Relaxed surfaces of VMg2O3 (Immm)

Miller indices refer to the conventional cell with roughly a = 3.0 Å, b = 9.0 Å, c = 4.2 Å. A slab's termination, or an adsorbate's site, needn't be the most stable one. Unless it was free, the lattice is the bulk crystal's, which may come from another functional.

A (001) slab (20 Mg, 30 O and 10 V atoms), relaxed in r2SCAN:
60
Lattice="5.9188 0 0 0 9.0605 0 0 0 23.0622" pbc="T T F"
O 2.959 0 7.256
O 5.918 0 7.256
Mg 1.479 1.494 7.336
Mg 4.438 1.494 7.336
O 2.958 2.947 7.294
O 5.918 2.947 7.294
V 1.477 4.53 7.276
V 4.437 4.53 7.276
O 2.958 6.113 7.294
O 5.918 6.113 7.294
Mg 1.479 7.567 7.336
Mg 4.438 7.567 7.336
V -0.001 0 9.41
V 2.959 0 9.41
O 1.479 1.566 9.427
O 4.439 1.566 9.427
Mg -0.001 3.022 9.4
Mg 2.959 3.022 9.4
O 1.479 4.53 9.382
O 4.439 4.53 9.382
Mg -0.001 6.038 9.4
Mg 2.959 6.038 9.4
O 1.479 7.494 9.427
O 4.439 7.494 9.427
O 0 0 11.531
O 2.959 0 11.531
Mg 1.48 1.505 11.531
Mg 4.439 1.505 11.531
O 0 2.969 11.531
O 2.959 2.969 11.531
V 1.48 4.53 11.531
V 4.439 4.53 11.531
O 0 6.092 11.531
O 2.959 6.092 11.531
Mg 1.48 7.555 11.531
Mg 4.439 7.555 11.531
O 1.48 1.566 13.635
O 4.44 1.566 13.635
O 1.48 7.494 13.635
O 4.44 7.494 13.635
V 0.001 0 13.652
V 2.96 0 13.652
Mg 0.001 3.022 13.662
Mg 2.96 3.022 13.662
O 1.48 4.53 13.68
O 4.439 4.53 13.68
Mg 0.001 6.038 13.662
Mg 2.96 6.038 13.662
Mg 1.481 1.494 15.726
Mg 4.44 1.494 15.726
Mg 1.481 7.567 15.726
Mg 4.44 7.567 15.726
O 0.001 0 15.806
O 2.96 0 15.806
O 0.001 2.947 15.768
O 2.96 2.947 15.768
V 1.482 4.53 15.786
V 4.442 4.53 15.786
O 0.001 6.113 15.768
O 2.96 6.113 15.768

A (130) slab (20 Mg, 30 O and 10 V atoms), relaxed in r2SCAN:
60
Lattice="6.6893 0 0 -2.7017 8.0615 0 0 0 23.099" pbc="T T F"
O 2.053 0.688 7.247
O 0.702 4.719 7.247
Mg 4.017 1.346 7.347
O -0.664 2.019 7.339
Mg 1.333 2.689 7.349
O 3.3 3.348 7.338
Mg 2.666 5.377 7.347
O -2.015 6.05 7.339
Mg -0.018 6.719 7.349
O 1.949 7.379 7.338
V 0.036 0.012 7.381
V -1.314 4.043 7.381
V 1.958 0.656 9.42
O 4.003 1.342 9.403
Mg 5.975 2.002 9.435
O 1.289 2.673 9.443
Mg 3.285 3.343 9.428
V 0.607 4.687 9.42
O 2.652 5.372 9.403
Mg 4.624 6.033 9.435
O -0.062 6.704 9.443
Mg 1.935 7.374 9.428
O 5.251 4.002 9.479
O 3.9 8.032 9.479
V 3.928 1.316 11.549
O 5.974 2.002 11.513
Mg 1.254 2.662 11.542
O 3.252 3.332 11.549
V 2.577 5.347 11.549
O 4.623 6.033 11.513
Mg -0.097 6.693 11.542
O 1.902 7.362 11.549
O 1.882 0.631 11.586
Mg 5.251 4.001 11.557
O 0.531 4.661 11.586
Mg 3.9 8.032 11.557
O 1.254 2.662 13.62
O -0.097 6.693 13.62
Mg 1.881 0.63 13.663
O 3.853 1.291 13.696
V 5.898 1.976 13.679
Mg 3.219 3.32 13.671
O 5.216 3.99 13.656
Mg 0.53 4.661 13.663
O 2.502 5.322 13.696
V 4.547 6.007 13.679
Mg 1.868 7.351 13.671
O 3.865 8.021 13.656
V 1.13 2.62 15.718
Mg 5.172 3.975 15.75
V -0.221 6.651 15.718
Mg 3.821 8.005 15.75
O 1.83 0.613 15.76
Mg 3.838 1.286 15.752
O 3.205 3.315 15.761
O 0.479 4.644 15.76
Mg 2.488 5.317 15.752
O 1.854 7.346 15.761
O 5.802 1.944 15.852
O 4.452 5.975 15.852
